Relaxed structures from a DFT study of interstitial O at the perfect screw dislocation in Si (Fd-3m)

They can include metastable forms and reference structures, such as a clean host or a free molecule. Learned potentials proposed many of the starting structures, and made any amorphous part.

The defect in the dipole's cell (OSi576), relaxed in r2SCAN:
577
Lattice="20.3435 -18.8596 1.9249 19.8426 18.8596 -1.9245 0 0 15.3992" pbc="T T T"
Si 28.89 9.814 -0.947
Si 13.283 8.966 -0.69
Si 26.655 9.075 -0.725
Si 13.278 6.61 -0.625
Si 15.503 9.771 -0.552
Si 24.411 13.011 -0.571
Si 17.762 5.876 -0.458
Si 24.437 5.927 -0.523
Si 19.972 9.04 -0.49
Si 22.193 9.846 -0.53
Si 15.503 12.128 -0.523
Si 22.188 12.204 -0.482
Si 19.98 6.683 -0.445
Si 17.721 12.933 -0.445
Si 17.79 3.522 -0.317
Si 17.701 15.288 -0.318
Si 19.912 16.105 -0.294
Si 19.851 18.457 -0.05
Si 13.57 -0.453 0.049
Si 15.734 0.363 -0.027
Si 39.063 0.386 0.003
Si 5.597 0.442 0.08
Si 32.448 2.539 0.199
Si 28.805 0.537 0.299
Si 34.595 3.468 0.325
Si 24.648 -3.503 0.397
Si 13.504 -2.812 0.36
Si 5.487 2.787 0.357
Si 26.87 -2.695 0.538
Si 11.319 -3.702 0.644
Si 7.719 3.51 0.607
Si 11.306 -6.021 0.72
Si 7.711 5.884 0.703
Si 29.143 -6.669 0.838
Si 30.012 6.655 0.86
Si 30.023 9.019 0.926
Si 9.055 -6.686 1.048
Si 9.925 6.653 1.05
Si 9.925 9.018 0.97
Si 31.358 -5.899 1.183
Si 27.758 6.004 1.187
Si 12.16 9.762 1.191
Si 25.545 9.851 1.246
Si 31.348 -3.523 1.275
Si 27.766 3.687 1.271
Si 14.409 5.844 1.347
Si 25.544 12.215 1.304
Si 6.763 -2.663 1.379
Si 12.204 2.678 1.35
Si 16.631 6.644 1.441
Si 23.322 6.708 1.412
Si 16.625 9.001 1.389
Si 23.317 9.065 1.377
Si 18.846 9.806 1.434
Si 14.378 12.916 1.386
Si 4.544 -3.486 1.5
Si 33.575 -2.787 1.523
Si 25.575 2.793 1.536
Si 14.424 3.486 1.493
Si 21.103 5.903 1.486
Si 18.838 12.161 1.474
Si 21.056 12.968 1.465
Si 10.286 -0.549 1.602
Si 18.914 2.734 1.641
O 31.552 2.717 1.571
Si 21.125 3.546 1.621
Si 21.029 15.322 1.602
Si 33.463 -0.435 1.789
Si 25.506 0.434 1.842
Si 23.339 -0.381 1.919
Si 2.198 0.417 1.904
Si 12.405 0.354 1.883
Si 18.989 0.384 1.906
Si 35.696 0.357 1.896
Si 16.782 -0.432 1.955
Si 6.677 -0.338 2.027
Si 19.156 -16.122 2.175
Si 21.368 -15.306 2.2
Si 21.28 -3.54 2.209
Si 16.831 -2.785 2.186
Si 21.348 -12.951 2.331
Si 19.089 -6.7 2.338
Si 21.307 -5.894 2.349
Si 14.619 -3.59 2.29
Si 23.49 -2.723 2.256
Si 35.64 2.699 2.253
Si 4.362 3.576 2.282
Si 16.88 -12.22 2.372
Si 23.566 -12.147 2.407
Si 16.876 -9.862 2.423
Si 23.566 -9.789 2.44
Si 19.097 -9.057 2.38
Si 14.631 -5.946 2.42
Si 14.658 -13.031 2.457
Si 25.791 -6.626 2.514
Si 10.154 -2.773 2.511
Si 12.413 -9.094 2.623
Si 25.786 -8.982 2.577
Si 12.416 -6.744 2.631
Si 28.039 -3.491 2.585
Si 28.027 -5.86 2.702
Si 8.815 2.868 2.653
Si 28.796 0.582 2.832
Si 31.127 5.898 2.755
Si 8.712 0.563 2.93
Si 31.008 3.559 2.88
Si 28.891 9.827 2.906
Si 7.934 -5.866 3.038
Si 11.059 5.85 3.043
Si 32.507 -6.746 3.105
Si 7.947 -3.497 3.155
Si 30.247 -2.761 3.222
Si 28.788 2.887 3.206
Si 11.062 3.483 3.183
Si 13.283 6.635 3.23
Si 26.655 6.72 3.171
Si 13.277 8.997 3.165
Si 26.659 9.076 3.153
Si 24.434 5.931 3.337
Si 15.503 9.781 3.296
Si 22.191 9.838 3.316
Si 15.496 12.138 3.323
Si 24.409 13 3.267
Si 34.709 -3.586 3.435
Si 17.757 5.866 3.388
Si 19.976 6.676 3.4
Si 19.97 9.032 3.356
Si 22.187 12.195 3.363
Si 17.716 12.94 3.405
Si 36.923 -2.785 3.545
Si 3.395 -2.717 3.482
Si 15.564 2.697 3.475
Si 17.78 3.511 3.527
Si 24.455 3.576 3.461
Si 17.693 15.297 3.534
Si 22.244 2.767 3.566
Si 19.905 16.108 3.56
Si 26.766 -0.337 3.72
Si 3.243 -0.377 3.818
Si 36.873 -0.431 3.772
Si 15.606 0.355 3.83
Si 22.293 0.416 3.833
Si 32.48 0.386 3.846
Si 39.081 0.385 3.827
Si 19.833 18.458 3.822
Si 13.381 -0.46 3.931
Si 20.103 -0.403 3.86
Si 5.408 0.437 3.897
Si 22.496 -16.093 4.097
Si 18.019 -15.346 4.135
Si 17.952 -3.57 4.126
Si 20.163 -2.755 4.105
Si 30.374 -0.538 4.142
Si 24.635 -3.487 4.244
Si 13.49 -2.804 4.208
Si 5.475 2.796 4.207
Si 18.004 -12.989 4.275
Si 24.688 -12.93 4.334
Si 20.226 -12.181 4.265
Si 20.22 -9.823 4.307
Si 22.443 -9.018 4.35
Si 15.755 -6.728 4.332
Si 22.438 -6.659 4.299
Si 17.973 -5.925 4.257
Si 34.51 3.494 4.254
Si 13.534 -12.249 4.439
Si 15.756 -9.085 4.364
Si 24.66 -5.849 4.394
Si 26.854 -2.664 4.364
Si 26.911 -12.149 4.505
Si 13.538 -9.894 4.5
Si 26.911 -9.794 4.518
Si 11.258 -3.527 4.458
Si 32.298 2.69 4.538
Si 7.659 3.686 4.493
Si 11.265 -5.902 4.556
Si 7.67 6.005 4.568
Si 29.147 -6.683 4.692
Si 29.996 6.687 4.734
Si 29.14 -9.042 4.765
Si 9.929 9.026 4.821
Si 30.009 9.041 4.788
Si 9.05 -6.669 4.904
Si 9.922 6.668 4.894
Si 31.399 -6.017 5.015
Si 31.411 -3.696 5.087
Si 27.782 5.903 5.064
Si 12.158 9.777 5.066
Si 25.528 9.876 5.096
Si 6.774 -2.695 5.198
Si 12.215 2.648 5.227
Si 27.731 3.532 5.212
Si 14.409 5.831 5.193
Si 16.628 8.996 5.233
Si 23.31 9.067 5.229
Si 25.529 12.229 5.158
Si 14.382 12.913 5.245
Si 4.552 -3.503 5.336
Si 14.434 3.469 5.346
Si 21.094 5.907 5.336
Si 16.632 6.638 5.289
Si 23.311 6.71 5.264
Si 18.849 9.804 5.28
Si 18.844 12.161 5.317
Si 21.064 12.971 5.311
Si 33.596 -2.806 5.365
Si 8.693 0.532 5.45
Si 25.526 2.787 5.42
Si 21.042 15.327 5.445
Si 18.906 2.736 5.486
Si 21.117 3.552 5.467
Si 6.574 -0.371 5.73
Si 33.659 -0.445 5.665
Si 18.969 0.384 5.732
Si 25.682 0.442 5.668
Si 16.779 -0.435 5.758
Si 23.459 -0.375 5.765
Si 2.197 0.415 5.801
Si 35.827 0.363 5.755
Si 12.302 0.323 5.877
Si 19.164 -16.125 6.017
Si 21.377 -15.314 6.042
Si 16.825 -2.785 6.026
Si 14.615 -3.594 6.135
Si 21.287 -3.531 6.064
Si 23.503 -2.717 6.116
Si 35.682 2.703 6.096
Si 4.36 3.574 6.136
Si 21.354 -12.958 6.178
Si 16.882 -12.211 6.225
Si 19.099 -9.051 6.233
Si 19.092 -6.695 6.191
Si 21.312 -5.887 6.201
Si 14.659 -13.011 6.329
Si 23.573 -12.154 6.256
Si 16.877 -9.854 6.276
Si 23.566 -9.798 6.288
Si 14.631 -5.949 6.261
Si 12.405 -9.09 6.447
Si 25.792 -9.015 6.42
Si 12.408 -6.732 6.433
Si 25.786 -6.652 6.357
Si 28.008 -3.499 6.406
Si 8.825 2.755 6.359
Si 28.011 -5.866 6.544
Si 10.164 -2.883 6.505
Si 31.105 3.501 6.511
Si 31.129 5.868 6.582
Si 30.358 -0.572 6.66
Si 10.268 -0.577 6.78
Si 28.881 9.833 6.763
Si 7.917 -5.862 6.896
Si 30.257 -2.881 6.929
Si 11.042 5.845 6.885
Si 32.502 -6.727 7.001
Si 7.916 -3.496 7.033
Si 11.031 3.478 7.004
Si 26.639 6.74 6.984
Si 13.284 8.964 7.007
Si 26.648 9.086 6.981
Si 28.896 2.762 7.112
Si 13.279 6.609 7.073
Si 15.506 9.765 7.142
Si 24.411 13.011 7.129
Si 17.762 5.876 7.241
Si 24.427 5.932 7.183
Si 19.972 9.04 7.209
Si 22.193 9.846 7.169
Si 15.508 12.12 7.167
Si 22.188 12.204 7.217
Si 34.709 -3.592 7.288
Si 3.417 -2.72 7.322
Si 15.581 2.706 7.334
Si 24.419 3.577 7.331
Si 19.98 6.683 7.255
Si 17.724 12.93 7.25
Si 36.92 -2.785 7.404
Si 22.218 2.766 7.419
Si 17.791 3.522 7.383
Si 17.707 15.285 7.375
Si 19.917 16.102 7.402
Si 32.397 0.328 7.547
Si 22.284 0.413 7.64
Si 19.861 18.454 7.642
Si 13.571 -0.452 7.749
Si 3.376 -0.376 7.673
Si 20.079 -0.404 7.688
Si 26.661 -0.372 7.713
Si 36.875 -0.434 7.668
Si 15.736 0.364 7.672
Si 39.065 0.385 7.701
Si 5.6 0.442 7.777
Si 22.491 -16.091 7.955
Si 18.047 -15.338 7.978
Si 17.942 -3.565 7.973
Si 20.153 -2.754 7.951
Si 28.779 0.532 7.996
Si 18.015 -12.985 8.122
Si 20.232 -12.179 8.111
Si 22.437 -6.663 8.148
Si 17.965 -5.921 8.106
Si 24.643 -3.505 8.097
Si 13.505 -2.811 8.059
Si 5.491 2.786 8.053
Si 34.528 3.472 8.08
Si 24.69 -12.93 8.193
Si 20.223 -9.823 8.155
Si 15.751 -9.081 8.216
Si 22.444 -9.02 8.197
Si 15.746 -6.724 8.184
Si 24.66 -5.863 8.242
Si 26.863 -2.697 8.239
Si 32.31 2.646 8.24
Si 13.522 -12.226 8.293
Si 11.319 -3.701 8.344
Si 7.721 3.509 8.304
Si 26.905 -12.129 8.403
Si 13.522 -9.863 8.352
Si 26.908 -9.779 8.395
Si 11.306 -6.019 8.42
Si 7.711 5.883 8.401
Si 29.144 -6.671 8.536
Si 29.144 -9.035 8.616
Si 30.008 6.682 8.568
Si 30.018 9.04 8.633
Si 9.925 6.652 8.749
Si 9.925 9.015 8.669
Si 9.051 -6.673 8.753
Si 31.359 -5.904 8.88
Si 27.758 6.009 8.888
Si 12.161 9.757 8.888
Si 31.352 -3.53 8.972
Si 12.204 2.678 9.05
Si 27.741 3.689 8.978
Si 14.408 5.845 9.046
Si 25.54 9.857 8.952
Si 25.542 12.22 9.007
Si 6.763 -2.663 9.078
Si 16.631 6.645 9.141
Si 23.317 6.712 9.118
Si 16.625 9.002 9.089
Si 23.314 9.069 9.081
Si 18.845 9.806 9.133
Si 14.387 12.893 9.078
Si 4.544 -3.486 9.2
Si 33.587 -2.811 9.215
Si 25.557 2.795 9.247
Si 14.425 3.487 9.193
Si 21.099 5.905 9.19
Si 18.838 12.161 9.173
Si 21.056 12.968 9.165
Si 10.287 -0.549 9.302
Si 18.908 2.735 9.346
Si 21.116 3.548 9.33
Si 21.029 15.322 9.302
Si 33.48 -0.466 9.484
Si 25.497 0.435 9.549
Si 23.333 -0.382 9.622
Si 2.205 0.416 9.599
Si 12.405 0.354 9.583
Si 18.988 0.385 9.608
Si 35.704 0.356 9.596
Si 16.782 -0.431 9.656
Si 6.677 -0.338 9.725
Si 19.166 -16.123 9.871
Si 21.375 -15.305 9.896
Si 21.278 -3.54 9.909
Si 16.832 -2.784 9.886
Si 35.668 2.701 9.946
Si 21.35 -12.951 10.029
Si 19.088 -6.701 10.038
Si 21.306 -5.894 10.049
Si 14.62 -3.588 9.99
Si 23.488 -2.724 9.957
Si 4.369 3.575 9.979
Si 16.883 -12.22 10.071
Si 23.567 -12.148 10.106
Si 16.875 -9.862 10.123
Si 23.566 -9.79 10.139
Si 19.097 -9.057 10.08
Si 14.632 -5.943 10.12
Si 14.659 -13.025 10.164
Si 25.789 -6.629 10.213
Si 10.154 -2.772 10.212
Si 31.152 3.481 10.243
Si 12.412 -9.087 10.326
Si 25.785 -8.984 10.276
Si 12.416 -6.74 10.332
Si 28.037 -3.498 10.281
Si 28.026 -5.866 10.4
Si 8.814 2.868 10.353
Si 31.152 5.848 10.407
Si 28.801 0.561 10.514
Si 8.711 0.562 10.63
Si 28.889 9.836 10.61
Si 7.931 -5.858 10.743
Si 11.058 5.85 10.743
Si 32.509 -6.753 10.802
Si 28.909 2.865 10.806
Si 7.945 -3.491 10.857
Si 30.247 -2.778 10.917
Si 11.061 3.483 10.882
Si 13.283 6.635 10.931
Si 26.659 6.72 10.873
Si 13.276 8.997 10.866
Si 26.66 9.077 10.854
Si 24.437 5.933 11.039
Si 15.503 9.78 10.999
Si 22.188 9.84 11.019
Si 15.497 12.136 11.027
Si 24.406 13.002 10.97
Si 34.728 -3.619 11.116
Si 17.754 5.869 11.09
Si 19.973 6.678 11.103
Si 19.968 9.034 11.058
Si 22.185 12.197 11.065
Si 17.716 12.939 11.105
Si 36.933 -2.793 11.238
Si 3.395 -2.718 11.182
Si 15.561 2.698 11.177
Si 17.776 3.513 11.231
Si 24.454 3.578 11.172
Si 17.694 15.295 11.235
Si 22.244 2.767 11.272
Si 19.905 16.107 11.261
Si 26.768 -0.341 11.418
Si 3.243 -0.377 11.518
Si 36.895 -0.439 11.459
Si 32.503 0.336 11.527
Si 15.605 0.356 11.53
Si 22.292 0.417 11.537
Si 39.098 0.381 11.519
Si 19.834 18.457 11.524
Si 13.38 -0.459 11.631
Si 20.102 -0.402 11.562
Si 5.408 0.437 11.597
Si 22.506 -16.094 11.791
Si 18.041 -15.345 11.828
Si 17.952 -3.569 11.826
Si 20.163 -2.754 11.806
Si 30.38 -0.558 11.828
Si 24.636 -3.488 11.943
Si 13.49 -2.803 11.909
Si 5.474 2.795 11.908
Si 34.534 3.486 11.928
Si 18.01 -12.989 11.973
Si 24.689 -12.931 12.033
Si 20.23 -12.18 11.964
Si 20.222 -9.822 12.007
Si 22.444 -9.017 12.049
Si 15.755 -6.726 12.032
Si 22.438 -6.658 11.998
Si 17.973 -5.924 11.957
Si 32.317 2.667 12.036
Si 13.539 -12.242 12.135
Si 15.757 -9.083 12.064
Si 24.661 -5.851 12.094
Si 26.856 -2.668 12.061
Si 26.911 -12.15 12.205
Si 13.538 -9.888 12.202
Si 26.911 -9.796 12.218
Si 11.258 -3.525 12.158
Si 7.659 3.685 12.193
Si 11.265 -5.899 12.256
Si 7.67 6.004 12.268
Si 29.146 -6.689 12.39
Si 30.019 6.658 12.401
Si 29.139 -9.046 12.464
Si 9.929 9.026 12.522
Si 30.018 9.02 12.47
Si 9.048 -6.662 12.607
Si 9.922 6.668 12.595
Si 31.399 -6.029 12.713
Si 27.805 5.885 12.748
Si 31.411 -3.712 12.782
Si 12.158 9.777 12.768
Si 25.529 9.875 12.796
Si 6.772 -2.694 12.901
Si 12.213 2.649 12.928
Si 27.821 3.51 12.86
Si 14.407 5.832 12.894
Si 16.625 8.999 12.938
Si 23.311 9.068 12.929
Si 25.529 12.228 12.859
Si 4.55 -3.501 13.039
Si 33.615 -2.863 13.039
Si 14.431 3.469 13.048
Si 21.095 5.907 13.037
Si 16.63 6.64 12.991
Si 23.312 6.711 12.965
Si 18.847 9.805 12.982
Si 18.841 12.163 13.02
Si 14.381 12.913 12.951
Si 21.061 12.972 13.013
Si 25.585 2.787 13.095
Si 21.039 15.329 13.148
Si 8.691 0.532 13.151
Si 18.906 2.736 13.188
Si 21.117 3.552 13.17
Si 33.714 -0.525 13.305
Si 6.572 -0.37 13.432
Si 35.854 0.348 13.438
Si 18.968 0.384 13.432
Si 25.694 0.442 13.367
Si 16.778 -0.435 13.459
Si 23.468 -0.373 13.464
Si 2.198 0.415 13.502
Si 12.301 0.323 13.577
Si 19.189 -16.127 13.704
Si 21.393 -15.313 13.736
Si 16.825 -2.785 13.726
Si 14.615 -3.594 13.835
Si 21.291 -3.53 13.764
Si 23.507 -2.715 13.815
Si 35.724 2.693 13.757
Si 4.359 3.574 13.839
Si 21.356 -12.958 13.877
Si 16.886 -12.212 13.922
Si 19.1 -9.05 13.932
Si 19.094 -6.694 13.891
Si 21.314 -5.886 13.901
Si 14.665 -13.017 14.02
Si 23.574 -12.154 13.956
Si 16.879 -9.855 13.974
Si 23.566 -9.798 13.988
Si 14.631 -5.949 13.96
Si 31.128 3.486 14.019
Si 12.407 -9.088 14.146
Si 25.792 -9.016 14.12
Si 12.408 -6.731 14.133
Si 25.786 -6.655 14.057
Si 28.008 -3.506 14.103
Si 8.822 2.755 14.06
Si 28.01 -5.871 14.243
Si 10.164 -2.883 14.205
Si 30.366 -0.59 14.345
Si 31.145 5.847 14.257
Si 10.267 -0.577 14.481
Si 7.916 -5.86 14.599
Si 30.256 -2.892 14.623
Si 11.041 5.846 14.586
Si 32.501 -6.728 14.704
Si 7.916 -3.495 14.735
Si 11.029 3.478 14.705
Si 26.652 6.726 14.671
Si 28.944 2.758 14.799
Si 34.706 -3.592 14.998
Si 3.414 -2.719 15.024
Si 15.58 2.705 15.034
Si 24.452 3.572 15.01
Si 36.918 -2.787 15.106
Si 32.468 0.229 15.137
Si 22.239 2.767 15.11
Si 22.289 0.413 15.337
Si 3.372 -0.375 15.377
Si 20.082 -0.404 15.386
Si 26.683 -0.369 15.41
Si 36.874 -0.437 15.37
Si 22.49 -16.091 15.658
Si 18.075 -15.339 15.657
Si 17.943 -3.565 15.673
Si 20.155 -2.754 15.65
Si 18.016 -12.986 15.82
Si 20.233 -12.178 15.81
Si 22.439 -6.662 15.848
Si 17.966 -5.921 15.805
Si 24.69 -12.93 15.893
Si 20.225 -9.823 15.855
Si 15.753 -9.082 15.914
Si 22.445 -9.019 15.897
Si 15.746 -6.725 15.883
Si 24.662 -5.862 15.941
Si 13.53 -12.229 15.983
Si 13.525 -9.865 16.048
Si 26.905 -12.129 16.104
Si 26.908 -9.778 16.096
Si 29.144 -9.033 16.317
